Relaxed crystal structures

Er2AgO4 (Cmce), relaxed in r2SCAN:
{"group": "Cmce", "cell": {"a": 11.507, "b": 5.672, "c": 5.665}, "sites": [["Ag", "4a", 0, 0, 0], ["Er", "8d", 0.3397, 0, 0], ["O", "8e", 0.25, 0.2374, 0.25], ["O", "8f", 0, 0.1691, 0.6694]]}

Ag2Sb2O7 (Fd-3m), relaxed in r2SCAN:
{"group": "Fd-3m", "origin": 2, "cell": {"a": 10.28}, "sites": [["Sb", "16c", 0, 0, 0], ["Ag", "16d", 0.5, 0.5, 0.5], ["O", "48f", 0.3237, 0.125, 0.125], ["O", "8b", 0.375, 0.375, 0.375]]}

NaAg3O4 (Pm-3n), relaxed in r2SCAN:
{"group": "Pm-3n", "cell": {"a": 5.873}, "sites": [["Na", "2a", 0, 0, 0], ["Ag", "6c", 0.25, 0, 0.5], ["O", "8e", 0.25, 0.25, 0.25]]}
